Relaxed structures from a DFT study of a Si dangling bond (backed by two O and one Si) near the interface of SiO2 on Si(001) (model 2)

They can include metastable forms and reference structures, such as a clean host or a free molecule. Learned potentials proposed many of the starting structures, and made any amorphous part.

A reaction's end (H6O84Si167), relaxed in r2SCAN:
257
Lattice="12.1738 0 0 0 12.1738 0 0.0833 -0.0539 29.9199" pbc="T T T"
H 12.128 8.179 0.05
Si 9.072 6.942 0.203
Si 7.034 10.742 0.537
Si 4.102 5.245 0.657
O 7.855 7.927 0.657
Si 0.93 0.411 0.819
O 8.606 5.568 0.923
O 3.858 6.797 1.045
H 3.527 1.231 1.114
Si 10.063 3.008 1.113
Si 11.166 7.756 1.083
O 2.045 11.426 1.132
Si 4.913 1.758 1.215
Si 0.023 4.096 1.224
Si 10.911 11.645 1.266
Si 7.318 8.838 1.932
O 2.985 9.104 1.872
Si 6.149 0.052 2.206
Si 8.732 4.596 2.235
Si 1.133 2.336 2.298
Si 4.736 3.76 2.36
Si 3.538 7.653 2.4
Si 2.514 10.568 2.443
Si 9.92 1.147 2.492
Si 12.055 6.073 2.457
Si 10.995 9.653 2.462
Si 6.733 4.28 3.527
Si 5.584 8.005 3.493
Si 7.924 0.666 3.634
Si 9.029 9.193 3.613
Si 4.352 11.501 3.606
Si 2.957 3.011 3.673
Si 1.795 6.685 3.694
Si 10.272 5.47 3.815
Si 0.637 10.23 3.819
Si 11.647 1.819 3.877
Si 6.124 6.135 4.886
Si 3.676 1.17 4.966
Si 7.302 2.487 4.982
Si 2.389 4.848 5.039
Si 9.635 7.36 5.037
Si 4.936 9.719 5.005
Si 8.488 10.999 5.01
Si 0.048 12.111 5.124
Si 10.967 3.667 5.15
Si 1.222 8.44 5.158
Si 5.481 1.842 6.341
Si 4.285 5.493 6.297
Si 1.892 0.575 6.408
Si 9.103 3.05 6.414
Si 7.849 6.717 6.392
Si 11.498 7.904 6.419
Si 3.101 9.105 6.393
Si 6.699 10.37 6.396
Si 10.33 11.552 6.394
Si 0.612 4.286 6.473
Si 6.09 0.025 7.728
Si 9.73 1.21 7.746
Si 4.874 3.675 7.703
Si 3.675 7.285 7.735
Si 1.244 2.414 7.755
Si 8.492 4.891 7.752
Si 12.139 6.108 7.801
Si 7.273 8.543 7.758
Si 10.932 9.741 7.769
Si 2.48 10.932 7.762
Si 7.915 0.604 9.097
Si 11.573 1.803 9.098
Si 3.058 3.058 9.1
Si 6.677 4.272 9.111
Si 10.313 5.488 9.135
Si 1.826 6.732 9.107
Si 5.457 7.935 9.122
Si 9.102 9.135 9.113
Si 0.615 10.351 9.098
Si 4.285 11.59 9.109
Si 7.283 2.415 10.446
Si 10.943 3.633 10.441
Si 2.434 4.893 10.444
Si 12.181 -0.016 10.482
Si 3.656 1.226 10.474
Si 6.088 6.12 10.468
Si 9.718 7.335 10.481
Si 1.216 8.553 10.489
Si 4.861 9.776 10.479
Si 8.52 10.964 10.474
Si 1.835 0.598 11.846
Si 5.474 1.821 11.841
Si 9.114 3.007 11.781
Si 0.594 4.28 11.778
Si 4.259 5.507 11.807
Si 7.899 6.752 11.843
Si 11.539 7.96 11.84
Si 3.03 9.208 11.848
Si 6.689 10.392 11.825
Si 10.357 11.525 11.848
Si 1.239 2.469 13.124
Si 8.489 4.851 13.089
Si 12.119 6.099 13.126
Si 3.666 7.36 13.131
Si 6.023 -0.015 13.232
Si 9.717 1.184 13.155
Si 4.899 3.68 13.159
Si 7.338 8.626 13.205
Si 10.972 9.742 13.305
Si 2.391 10.974 13.308
Si 11.585 1.819 14.429
Si 1.786 6.777 14.391
Si 7.878 0.597 14.523
Si 3.076 3.068 14.479
Si 6.726 4.291 14.527
Si 10.263 5.461 14.455
Si 5.498 7.987 14.491
Si 9.126 9.195 14.683
Si 4.22 11.547 14.682
Si 0.583 10.364 14.759
Si 2.547 5.01 15.675
Si 10.953 3.621 15.754
Si 6.341 6.234 15.806
Si 3.651 1.306 15.931
Si 7.394 2.465 15.852
Si 9.391 7.145 15.868
Si 12.133 0.166 15.997
Si 1.133 8.379 16.007
Si 4.78 9.632 16.029
Si 8.505 11.088 16.049
O 7.862 6.665 16.407
Si 0.609 4.485 16.906
Si 4.22 6.062 17.032
Si 5.545 1.988 17.185
Si 9.349 2.631 17.189
Si 11.458 7.287 17.163
Si 10.1 0.298 17.253
Si 1.786 0.912 17.314
Si 3.206 8.248 17.308
Si 6.691 10.172 17.309
O 12.121 5.846 17.563
H 7.202 8.878 17.864
O 5.291 3.358 18.025
H 2.156 11.953 18.202
O 5.946 0.868 18.286
Si 1.437 2.995 18.467
O 9.128 3.411 18.644
O 11.287 7.965 18.62
Si 4.242 4.403 18.681
O 3.04 8.506 18.931
O 2.864 3.602 19.001
Si 6.005 11.6 19.012
O 9.927 10.111 19.136
Si 10.482 11.612 19.398
O 4.528 11.301 19.614
O 0.427 2.925 19.734
Si 10.284 8.635 19.668
O 8.902 7.8 19.814
O 6.439 7.009 19.854
O 12.05 11.648 19.869
O 4.843 4.873 20.104
Si 8.886 3.199 20.239
O 7.059 11.668 20.236
Si 7.384 8.306 20.261
O 7.896 1.943 20.439
Si 2.977 8.288 20.54
O 9.636 0.012 20.659
O 2.326 -0.025 20.775
Si 5.354 6.236 20.792
Si 8.109 0.443 21.005
O 10.294 2.863 20.956
O 8.202 4.458 21.01
O 4.069 7.196 21.049
O 1.486 7.857 20.984
O 11.116 8.798 21.033
Si 3.659 11.234 20.973
Si 11.886 2.75 21.163
Si 0.753 12.085 21.174
O 3.276 9.697 21.26
O 0.19 1.317 21.738
O 11.676 6.422 21.847
Si 0.082 7.928 21.78
O 6.161 5.762 22.122
O 0.13 3.877 22.225
O 4.549 11.741 22.215
O 0.67 10.999 22.343
Si 7.327 4.659 22.375
H 7.909 0.352 22.453
O 6.7 3.223 22.802
Si 12.001 5.283 22.937
O 0.205 8.628 23.245
O 8.24 5.168 23.617
Si 0.071 10.207 23.6
O 1.147 5.769 23.712
Si 4.59 -0.029 23.774
O 4.948 1.536 23.828
O 10.718 10.71 23.804
O 10.816 5.232 24.016
Si 6.136 2.554 24.164
O 3.137 11.866 24.423
Si 9.431 4.729 24.629
O 5.706 11.342 24.602
O 9.529 3.112 24.719
O 8.211 10.616 24.767
O 7.316 1.754 24.948
O 0.951 10.505 24.933
O 3.246 5.173 24.987
O 5.603 6.338 24.966
O 6.336 8.846 24.956
Si 9.732 11.055 25.04
O 5.531 3.732 25.077
Si 1.665 5.38 25.177
O 9.687 0.493 25.271
Si 6.732 10.361 25.343
Si 8.848 1.863 25.481
Si 4.751 5.069 25.49
Si 2.394 10.957 25.524
O 0.978 3.96 25.602
Si 6.06 7.575 25.893
O 3.311 9.679 25.903
O 9.226 5.402 26.091
O 1.314 6.598 26.193
O 10.299 10.13 26.236
O 2.928 2.46 26.546
O 7.403 7.213 26.715
O 0.467 1.535 26.803
Si 1.386 2.894 26.76
O 2.183 11.748 26.917
O 8.829 2.233 27.049
O 4.881 7.891 26.954
O 6.672 10.523 26.974
O 4.725 5.132 27.108
H 3.627 2.616 27.191
Si 8.293 5.991 27.277
Si 3.744 8.972 27.305
O 12.038 8.482 27.492
Si 1.108 7.407 27.586
Si 11.141 9.849 27.575
Si 0.91 0.218 27.672
O 7.307 4.791 27.764
O 12.017 11.191 27.838
O 2.443 8.263 27.949
O 5.437 2.899 28.077
O 1.141 3.668 28.143
Si 5.769 4.493 28.147
O 5.511 0.28 28.264
O 4.426 10.038 28.331
Si 5.841 10.853 28.355
O 9.296 0.136 28.503
O 9.164 6.57 28.519
Si 8.895 1.706 28.556
O 0.912 6.255 28.725
O 10.027 9.769 28.776
Si 5.872 1.66 29.041
O 1.256 0.746 29.168
O 7.465 1.804 29.298
Si 1.306 4.767 29.294
O 9.888 2.634 29.427
O 5.486 5.12 29.601
Si 9.404 11.078 29.59
O 2.878 4.708 29.746

A reaction's end (H6O84Si167), relaxed in HSE06:
257
Lattice="12.1738 0 0 0 12.1738 0 0.0833 -0.0539 29.9199" pbc="T T T"
H 12.104 8.156 0.07
Si 9.053 6.931 0.232
Si 7.041 10.734 0.556
Si 4.104 5.246 0.68
O 7.84 7.912 0.694
Si 0.931 0.404 0.846
O 8.603 5.557 0.954
Si 10.058 3.003 1.14
O 3.887 6.795 1.083
Si 11.148 7.745 1.109
H 3.53 1.222 1.169
Si 4.918 1.748 1.246
Si 0.013 4.094 1.248
O 2.049 11.429 1.166
Si 10.917 11.636 1.299
O 2.989 9.101 1.898
Si 7.315 8.837 1.959
Si 6.159 0.043 2.227
Si 1.131 2.336 2.313
Si 8.735 4.59 2.266
Si 4.744 3.756 2.377
Si 3.544 7.654 2.425
Si 9.925 1.142 2.516
Si 12.049 6.069 2.482
Si 10.996 9.643 2.487
Si 2.518 10.563 2.467
Si 6.734 4.276 3.549
Si 5.587 8.01 3.519
Si 9.029 9.192 3.633
Si 4.359 11.497 3.622
Si 7.928 0.662 3.653
Si 2.96 3.009 3.682
Si 1.794 6.683 3.708
Si 10.272 5.468 3.839
Si 0.64 10.224 3.837
Si 11.651 1.818 3.893
Si 6.127 6.134 4.9
Si 3.68 1.169 4.974
Si 7.304 2.484 4.997
Si 2.391 4.845 5.047
Si 4.941 9.721 5.025
Si 8.491 10.998 5.027
Si 9.636 7.36 5.053
Si 0.051 12.109 5.134
Si 10.97 3.664 5.165
Si 1.226 8.435 5.173
Si 5.483 1.84 6.35
Si 4.287 5.491 6.303
Si 1.896 0.573 6.413
Si 9.106 3.047 6.424
Si 7.851 6.716 6.404
Si 11.5 7.902 6.429
Si 3.104 9.104 6.404
Si 6.703 10.37 6.409
Si 10.335 11.549 6.403
Si 0.617 4.285 6.481
Si 6.093 0.026 7.734
Si 4.877 3.674 7.707
Si 3.679 7.282 7.739
Si 9.735 1.208 7.75
Si 1.249 2.412 7.757
Si 8.496 4.889 7.758
Si 12.142 6.107 7.806
Si 7.276 8.542 7.766
Si 10.935 9.74 7.775
Si 2.483 10.932 7.766
Si 7.919 0.603 9.097
Si 11.578 1.802 9.097
Si 3.061 3.057 9.1
Si 6.68 4.271 9.112
Si 10.316 5.487 9.136
Si 1.829 6.732 9.107
Si 5.459 7.934 9.123
Si 9.105 9.134 9.115
Si 0.619 10.35 9.098
Si 4.287 11.59 9.109
Si 7.286 2.413 10.441
Si 10.947 3.632 10.435
Si 2.438 4.893 10.439
Si 12.185 -0.017 10.478
Si 3.659 1.226 10.47
Si 6.092 6.12 10.464
Si 9.722 7.335 10.479
Si 1.22 8.553 10.486
Si 4.863 9.776 10.473
Si 8.524 10.964 10.47
Si 1.838 0.597 11.838
Si 5.479 1.819 11.833
Si 9.118 3.004 11.77
Si 0.597 4.28 11.768
Si 4.263 5.507 11.799
Si 7.902 6.752 11.836
Si 11.542 7.961 11.834
Si 3.033 9.21 11.84
Si 6.69 10.394 11.814
Si 10.362 11.524 11.84
Si 9.72 1.182 13.141
Si 1.241 2.47 13.11
Si 4.905 3.681 13.146
Si 8.494 4.848 13.073
Si 12.121 6.098 13.113
Si 3.67 7.362 13.118
Si 6.025 -0.015 13.222
Si 7.341 8.63 13.189
Si 10.978 9.745 13.296
Si 2.393 10.976 13.297
Si 11.588 1.819 14.411
Si 10.267 5.455 14.436
Si 1.788 6.782 14.371
Si 7.883 0.595 14.506
Si 3.079 3.069 14.456
Si 6.734 4.288 14.51
Si 5.502 7.992 14.472
Si 9.127 9.199 14.663
Si 0.59 10.367 14.748
Si 4.221 11.548 14.669
Si 2.553 5.013 15.645
Si 10.958 3.617 15.737
Si 7.399 2.46 15.833
Si 6.351 6.238 15.775
Si 9.393 7.146 15.835
Si 3.651 1.311 15.91
Si 12.141 0.173 15.979
Si 1.137 8.378 15.99
Si 4.782 9.632 16.011
Si 8.508 11.089 16.03
O 7.868 6.671 16.377
Si 0.617 4.49 16.876
Si 4.23 6.067 16.987
Si 11.454 7.287 17.131
Si 10.108 0.296 17.227
Si 5.546 1.992 17.159
Si 9.352 2.624 17.168
Si 1.787 0.937 17.298
Si 3.211 8.242 17.283
Si 6.689 10.184 17.29
O 12.117 5.848 17.516
H 7.201 8.896 17.85
O 5.301 3.373 17.98
H 2.159 11.988 18.194
O 5.926 0.876 18.268
Si 1.455 3.026 18.449
O 9.122 3.396 18.624
Si 4.265 4.422 18.642
O 11.266 7.941 18.592
O 3.044 8.469 18.909
O 2.887 3.627 18.963
Si 6.003 11.613 18.994
O 9.976 10.113 19.109
Si 10.504 11.619 19.374
O 4.541 11.306 19.619
O 0.467 2.98 19.73
Si 10.305 8.639 19.655
O 8.915 7.835 19.845
O 6.465 7.041 19.874
O 12.065 11.682 19.854
O 4.875 4.897 20.056
Si 8.903 3.194 20.221
O 7.071 11.678 20.202
Si 7.399 8.343 20.277
O 7.918 1.941 20.441
Si 2.989 8.269 20.52
O 9.644 0.005 20.629
O 2.338 -0.034 20.775
Si 5.379 6.242 20.778
O 10.322 2.865 20.912
Si 8.124 0.436 20.984
O 8.225 4.445 21.008
O 4.089 7.192 21.038
O 1.509 7.828 20.981
O 11.162 8.8 21.003
Si 3.665 11.222 20.969
Si 11.91 2.781 21.144
O 3.277 9.684 21.226
Si 0.764 12.109 21.163
O 0.226 1.353 21.712
Si 0.107 7.934 21.775
O 11.679 6.442 21.876
O 6.176 5.745 22.104
O 0.114 3.898 22.226
O 4.542 11.704 22.228
O 0.645 11.042 22.343
H 7.924 0.324 22.43
Si 7.341 4.647 22.366
O 6.708 3.218 22.796
Si 11.993 5.294 22.957
O 0.233 8.657 23.225
O 8.246 5.151 23.614
Si 0.078 10.227 23.596
O 1.138 5.762 23.74
O 4.975 1.514 23.808
O 10.72 10.701 23.826
Si 4.605 12.128 23.778
O 10.808 5.239 24.033
Si 6.139 2.553 24.154
O 3.162 11.87 24.451
Si 9.425 4.732 24.645
O 5.723 11.326 24.601
O 9.535 3.12 24.757
O 8.218 10.598 24.797
O 0.964 10.525 24.92
O 7.32 1.777 24.956
O 5.503 3.724 25.049
O 3.234 5.181 25.014
O 5.594 6.332 24.972
O 6.342 8.834 24.98
Si 9.735 11.052 25.057
Si 1.653 5.38 25.206
O 9.675 0.491 25.27
Si 6.736 10.349 25.362
Si 8.847 1.864 25.498
Si 4.743 5.061 25.489
Si 2.395 10.969 25.537
O 0.973 3.963 25.641
Si 6.045 7.563 25.907
O 3.297 9.687 25.931
O 9.203 5.413 26.101
O 1.297 6.599 26.215
O 10.308 10.143 26.26
O 2.914 2.452 26.57
O 7.374 7.196 26.746
O 0.457 1.543 26.848
Si 1.381 2.896 26.794
O 2.169 11.76 26.923
O 4.857 7.881 26.951
O 6.66 10.522 26.988
O 8.828 2.207 27.071
O 4.737 5.11 27.105
H 3.619 2.605 27.205
Si 8.276 5.982 27.299
Si 3.735 8.967 27.32
O 12.035 8.487 27.517
Si 1.099 7.407 27.605
Si 11.143 9.855 27.599
Si 0.908 0.22 27.699
O 7.302 4.773 27.784
O 12.02 11.191 27.864
O 2.436 8.258 27.964
O 5.424 2.884 28.104
O 1.157 3.672 28.177
Si 5.764 4.475 28.159
O 5.494 0.262 28.298
O 4.432 10.014 28.351
Si 5.838 10.841 28.375
O 9.305 0.139 28.548
O 9.138 6.56 28.547
Si 8.888 1.7 28.583
O 0.902 6.258 28.745
O 10.031 9.775 28.798
Si 5.86 1.644 29.063
O 1.258 0.732 29.196
O 7.452 1.784 29.309
Si 1.298 4.776 29.323
O 9.862 2.639 29.457
O 5.468 5.109 29.604
Si 9.411 11.075 29.622
O 2.859 4.73 29.8
